Relaxed structures: Pm-3m TmMg(100) on Fm-3m Au(111)

8 cells of TmMg(100) on 15 of Au(111), with [01-1] along [3-41]; the film is strained by +1.1% and −2.7% in the plane and +1.1% along its normal. The learned potential PET-MAD placed the film on the substrate, for up to three pairs of terminations. DFT then relaxed up to 6 Å on each side of the interface, with the rest of the substrate held and the rest of the film rigid, and the same atoms of each slab alone.

The interface (75 Au, 32 Mg and 32 Tm atoms), relaxed in r2SCAN+rVV10:
139
Lattice="-2.9074 10.0714 0 -10.1757 -2.5178 0 0 0 40.32" pbc="T T F"
Au -10.174 -0.842 7.208
Au -7.267 -0.842 7.208
Au -4.359 -0.842 7.208
Au -8.721 1.676 7.208
Au -5.813 1.676 7.208
Au -2.906 1.676 7.208
Au -10.174 4.194 7.208
Au -7.267 4.194 7.208
Au -4.359 4.194 7.208
Au -1.452 4.194 7.208
Au -11.628 6.712 7.208
Au -8.721 6.711 7.208
Au -5.813 6.711 7.208
Au -2.906 6.711 7.208
Au -4.359 9.229 7.208
Au -8.722 -0.004 9.636
Au -5.814 -0.004 9.636
Au -2.907 -0.004 9.636
Au -10.176 2.514 9.636
Au -7.268 2.514 9.636
Au -4.361 2.514 9.636
Au -1.454 2.514 9.636
Au -11.629 5.032 9.636
Au -8.722 5.032 9.636
Au -5.814 5.032 9.636
Au -2.907 5.032 9.636
Au -10.176 7.55 9.636
Au -7.268 7.55 9.636
Au -4.361 7.55 9.636
Au -2.907 10.067 9.636
Au -8.722 -1.679 12.007
Au -10.176 0.839 12.007
Au -7.268 0.839 12.007
Au -4.361 0.839 12.007
Au -1.454 0.839 12.007
Au -11.629 3.357 12.007
Au -8.722 3.357 12.007
Au -5.815 3.357 12.007
Au -2.907 3.357 12.007
Au -10.176 5.875 12.007
Au -7.268 5.875 12.007
Au -4.361 5.875 12.007
Au -8.722 8.393 12.007
Au -5.815 8.393 12.007
Au -2.907 8.393 12.007
Au -7.242 -0.924 14.315
Au -10.263 -0.82 14.304
Au -5.816 1.645 14.262
Au -2.933 1.728 14.309
Au -2.668 6.76 14.307
Au -4.324 9.231 14.267
Au -8.805 1.604 14.368
Au -7.195 4.151 14.372
Au -4.292 4.293 14.405
Au -8.832 6.682 14.443
Au -5.808 6.777 14.385
Au -4.385 -0.829 14.487
Au -10.053 4.09 14.495
Au -1.471 4.223 14.727
Au -11.257 6.102 15.981
Au -8.782 -1.204 16.529
Au -1.697 0.695 16.537
Au -3.9 7.639 16.502
Au -7.267 1.209 16.555
Au -4.506 2.371 16.582
Au -5.631 5.222 16.745
Au -8.454 4.924 16.797
Au -7.402 7.624 16.777
Au -2.748 4.253 17.403
Au -9.162 2.523 18.101
Au -11.911 4.289 18.107
Au -9.925 7.514 18.142
Au -5.287 0.2 18.158
Au -10.631 -0.108 18.259
Au -5.445 8.904 18.38
Tm -12.816 7.021 18.481
Tm -6.412 3.198 18.556
Tm -3.029 1.614 19.019
Tm -4.396 6.238 19.027
Tm -7.961 -0.01 19.147
Tm -9.532 5.048 19.391
Tm -7.673 8.002 19.703
Tm -11.396 2.064 19.766
Mg -4.967 8.944 21.12
Mg -10.545 -0.721 21.153
Mg -5.536 0.809 21.151
Mg -8.58 2.527 21.238
Mg -12.219 4.732 21.204
Mg -10.49 7.569 21.204
Mg -3.96 3.805 21.312
Mg -6.847 5.414 21.32
Tm -8.064 0.033 23.147
Tm -2.979 1.315 23.142
Tm -11.35 1.952 23.15
Tm -9.54 5.057 23.103
Tm -7.731 8.215 23.135
Tm -4.445 6.372 23.161
Tm -6.267 3.126 23.349
Tm -12.815 6.996 23.293
Mg -10.625 -0.589 25.076
Mg -5.537 0.67 25.076
Mg -8.808 2.558 25.076
Mg -3.72 3.817 25.076
Mg -12.079 4.446 25.076
Mg -6.991 5.705 25.076
Mg -10.262 7.594 25.076
Mg -5.174 8.853 25.076
Tm -8.081 0.04 26.964
Tm -2.993 1.299 26.964
Tm -11.352 1.929 26.964
Tm -6.264 3.187 26.964
Tm -9.535 5.076 26.964
Tm -4.447 6.335 26.964
Tm -12.806 6.964 26.964
Tm -7.718 8.223 26.964
Mg -10.624 -0.59 28.896
Mg -5.536 0.669 28.896
Mg -8.806 2.557 28.896
Mg -3.719 3.816 28.896
Mg -12.077 4.446 28.896
Mg -6.989 5.705 28.896
Mg -10.26 7.593 28.896
Mg -5.172 8.852 28.896
Tm -8.081 0.039 30.864
Tm -2.993 1.298 30.864
Tm -11.351 1.927 30.864
Tm -6.264 3.186 30.864
Tm -9.534 5.074 30.864
Tm -4.447 6.333 30.864
Tm -12.805 6.963 30.864
Tm -7.717 8.222 30.864
Mg -10.623 -0.591 32.88
Mg -5.536 0.668 32.88
Mg -8.806 2.557 32.88
Mg -3.719 3.816 32.88
Mg -12.077 4.445 32.88
Mg -6.989 5.704 32.88
Mg -10.26 7.592 32.88
Mg -5.172 8.851 32.88

The strained slab of Pm-3m TmMg(100) alone (32 Mg and 32 Tm atoms), relaxed in r2SCAN+rVV10:
64
Lattice="-2.9074 10.0714 0 -10.1757 -2.5178 0 0 0 26.88" pbc="T T F"
Tm -8.088 0.047 6.83
Tm -3 1.306 6.83
Tm -11.358 1.935 6.83
Tm -6.27 3.194 6.83
Tm -9.541 5.083 6.83
Tm -4.453 6.341 6.83
Tm -12.812 6.971 6.83
Tm -7.724 8.23 6.83
Mg -10.632 -0.583 8.653
Mg -5.544 0.676 8.653
Mg -8.815 2.565 8.653
Mg -3.727 3.824 8.653
Mg -12.085 4.453 8.654
Mg -6.997 5.712 8.653
Mg -10.268 7.6 8.653
Mg -5.18 8.859 8.653
Tm -8.088 0.047 10.527
Tm -3 1.306 10.527
Tm -11.359 1.935 10.527
Tm -6.271 3.194 10.527
Tm -9.542 5.083 10.527
Tm -4.454 6.342 10.527
Tm -12.812 6.971 10.527
Tm -7.724 8.23 10.527
Mg -10.632 -0.582 12.447
Mg -5.544 0.677 12.447
Mg -8.815 2.565 12.447
Mg -3.727 3.824 12.447
Mg -12.086 4.453 12.447
Mg -6.998 5.712 12.447
Mg -10.269 7.601 12.447
Mg -5.181 8.86 12.447
Tm -8.088 0.047 14.335
Tm -3 1.306 14.335
Tm -11.359 1.936 14.335
Tm -6.271 3.194 14.335
Tm -9.542 5.083 14.335
Tm -4.454 6.342 14.335
Tm -12.813 6.971 14.335
Tm -7.725 8.23 14.335
Mg -10.631 -0.583 16.267
Mg -5.543 0.676 16.267
Mg -8.813 2.564 16.267
Mg -3.726 3.823 16.267
Mg -12.084 4.453 16.267
Mg -6.996 5.712 16.267
Mg -10.267 7.6 16.267
Mg -5.179 8.859 16.267
Tm -8.088 0.046 18.235
Tm -3 1.305 18.235
Tm -11.358 1.934 18.235
Tm -6.271 3.193 18.235
Tm -9.541 5.081 18.235
Tm -4.454 6.34 18.235
Tm -12.812 6.97 18.235
Tm -7.724 8.229 18.235
Mg -10.63 -0.584 20.252
Mg -5.543 0.675 20.252
Mg -8.813 2.564 20.252
Mg -3.725 3.822 20.252
Mg -12.084 4.452 20.252
Mg -6.996 5.711 20.252
Mg -10.267 7.599 20.252
Mg -5.179 8.858 20.252

The interface (75 Au, 32 Mg and 32 Tm atoms), relaxed in r2SCAN+rVV10:
139
Lattice="-2.9074 10.0714 0 -10.1757 -2.5178 0 0 0 40.32" pbc="T T F"
Au -10.174 -0.842 7.415
Au -7.267 -0.842 7.415
Au -4.359 -0.842 7.415
Au -8.721 1.676 7.415
Au -5.813 1.676 7.415
Au -2.906 1.676 7.415
Au -10.174 4.194 7.415
Au -7.267 4.194 7.415
Au -4.359 4.194 7.415
Au -1.452 4.194 7.415
Au -11.628 6.712 7.415
Au -8.721 6.711 7.415
Au -5.813 6.711 7.415
Au -2.906 6.711 7.415
Au -4.359 9.229 7.415
Au -8.722 -0.004 9.843
Au -5.814 -0.004 9.843
Au -2.907 -0.004 9.843
Au -10.176 2.514 9.843
Au -7.268 2.514 9.843
Au -4.361 2.514 9.843
Au -1.454 2.514 9.843
Au -11.629 5.032 9.843
Au -8.722 5.032 9.843
Au -5.814 5.032 9.843
Au -2.907 5.032 9.843
Au -10.176 7.55 9.843
Au -7.268 7.55 9.843
Au -4.361 7.55 9.843
Au -2.907 10.067 9.843
Au -8.722 -1.679 12.214
Au -10.176 0.839 12.214
Au -7.268 0.839 12.214
Au -4.361 0.839 12.214
Au -1.454 0.839 12.214
Au -11.629 3.357 12.214
Au -8.722 3.357 12.214
Au -5.815 3.357 12.214
Au -2.907 3.357 12.214
Au -10.176 5.875 12.214
Au -7.268 5.875 12.214
Au -4.361 5.875 12.214
Au -8.722 8.393 12.214
Au -5.815 8.393 12.214
Au -2.907 8.393 12.214
Au -7.279 -0.885 14.548
Au -10.187 -0.839 14.546
Au -7.267 4.199 14.546
Au -2.801 6.651 14.515
Au -5.868 6.801 14.487
Au -4.466 9.24 14.492
Au -8.649 1.637 14.553
Au -5.777 1.704 14.56
Au -2.87 1.67 14.645
Au -4.25 4.176 14.613
Au -11.563 6.623 14.597
Au -10.155 4.153 14.695
Au -1.402 4.212 14.683
Au -8.69 6.69 14.65
Au -4.415 -0.809 14.778
Au -5.757 5.222 16.696
Au -4.213 7.47 16.675
Au -3.025 9.924 16.696
Au -8.882 -0.346 17.046
Au -6.158 0.148 16.956
Au -4.233 2.144 17.033
Au -9.776 2.315 17.005
Au -9.942 7.567 16.995
Au -6.992 2.805 17.051
Au -1.488 2.797 17.117
Au -8.896 4.944 17.114
Au -2.257 0.37 18.445
Au -3.616 5.263 18.449
Au -12.14 5.544 18.446
Au -7.241 6.887 18.425
Mg -4.733 -0.57 19
Mg -8.027 1.286 18.999
Mg -11.197 3.101 19.043
Mg -9.739 -1.797 19.154
Mg -6.24 4.337 19.152
Mg -4.684 7.778 19.205
Mg -3.037 2.778 19.306
Mg -9.695 6.29 19.299
Tm -7.065 7.001 21.247
Tm -7.33 -1.141 21.281
Tm -2.306 0.133 21.259
Tm -10.528 0.688 21.256
Tm -5.578 1.921 21.285
Tm -8.767 3.756 21.26
Tm -3.707 5.149 21.259
Tm -12.1 5.695 21.26
Mg -9.892 -1.83 23.126
Mg -2.987 2.618 23.094
Mg -11.328 3.196 23.125
Mg -6.26 4.479 23.124
Mg -9.553 6.34 23.095
Mg -4.487 7.645 23.096
Mg -4.801 -0.566 23.152
Mg -8.078 1.321 23.197
Tm -7.355 -1.191 24.973
Tm -2.267 0.068 24.973
Tm -10.626 0.697 24.973
Tm -5.538 1.956 24.973
Tm -8.809 3.844 24.973
Tm -3.721 5.103 24.973
Tm -12.079 5.733 24.973
Tm -6.992 6.992 24.973
Mg -9.899 -1.821 26.861
Mg -4.811 -0.562 26.861
Mg -8.082 1.327 26.861
Mg -2.994 2.585 26.861
Mg -11.353 3.215 26.861
Mg -6.265 4.474 26.861
Mg -9.536 6.362 26.861
Mg -4.448 7.621 26.861
Tm -7.358 -1.192 28.821
Tm -2.27 0.067 28.821
Tm -10.629 0.697 28.821
Tm -5.541 1.955 28.821
Tm -8.812 3.844 28.821
Tm -3.724 5.103 28.821
Tm -12.082 5.732 28.821
Tm -6.995 6.991 28.821
Mg -9.897 -1.819 30.773
Mg -4.809 -0.56 30.773
Mg -8.08 1.328 30.773
Mg -2.992 2.587 30.773
Mg -11.351 3.216 30.773
Mg -6.263 4.475 30.773
Mg -9.534 6.364 30.773
Mg -4.446 7.622 30.773
Tm -7.353 -1.192 32.678
Tm -2.265 0.066 32.678
Tm -10.624 0.696 32.678
Tm -5.536 1.955 32.678
Tm -8.807 3.843 32.678
Tm -3.719 5.102 32.678
Tm -12.078 5.732 32.678
Tm -6.99 6.991 32.678

The strained slab of Pm-3m TmMg(100) alone (32 Mg and 32 Tm atoms), relaxed in r2SCAN+rVV10:
64
Lattice="-2.9074 10.0714 0 -10.1757 -2.5178 0 0 0 26.88" pbc="T T F"
Mg -9.879 -1.836 6.766
Mg -4.792 -0.576 6.766
Mg -8.061 1.311 6.766
Mg -2.975 2.571 6.766
Mg -11.333 3.2 6.766
Mg -6.243 4.458 6.766
Mg -9.516 6.348 6.766
Mg -4.427 7.606 6.766
Tm -7.335 -1.206 8.76
Tm -2.247 0.053 8.759
Tm -10.605 0.682 8.759
Tm -5.518 1.941 8.76
Tm -8.789 3.83 8.759
Tm -3.701 5.089 8.76
Tm -12.059 5.718 8.76
Tm -6.972 6.977 8.759
Mg -9.879 -1.835 10.668
Mg -4.791 -0.577 10.668
Mg -8.062 1.312 10.668
Mg -2.974 2.571 10.668
Mg -11.332 3.2 10.668
Mg -6.245 4.459 10.668
Mg -9.515 6.347 10.668
Mg -4.428 7.607 10.668
Tm -7.335 -1.206 12.549
Tm -2.247 0.053 12.549
Tm -10.606 0.682 12.549
Tm -5.518 1.941 12.549
Tm -8.789 3.83 12.549
Tm -3.701 5.089 12.549
Tm -12.06 5.718 12.549
Tm -6.972 6.977 12.549
Mg -9.879 -1.835 14.437
Mg -4.791 -0.577 14.437
Mg -8.062 1.312 14.437
Mg -2.974 2.571 14.437
Mg -11.333 3.2 14.437
Mg -6.245 4.459 14.437
Mg -9.516 6.348 14.437
Mg -4.428 7.606 14.437
Tm -7.338 -1.206 16.396
Tm -2.25 0.052 16.396
Tm -10.609 0.682 16.396
Tm -5.521 1.941 16.396
Tm -8.792 3.829 16.396
Tm -3.704 5.088 16.396
Tm -12.063 5.718 16.396
Tm -6.975 6.976 16.396
Mg -9.877 -1.834 18.349
Mg -4.79 -0.575 18.349
Mg -8.06 1.313 18.349
Mg -2.973 2.572 18.349
Mg -11.331 3.202 18.349
Mg -6.243 4.46 18.349
Mg -9.514 6.349 18.349
Mg -4.426 7.608 18.349
Tm -7.333 -1.207 20.254
Tm -2.245 0.052 20.254
Tm -10.604 0.681 20.254
Tm -5.516 1.94 20.254
Tm -8.787 3.829 20.254
Tm -3.699 5.087 20.254
Tm -12.058 5.717 20.254
Tm -6.97 6.976 20.254
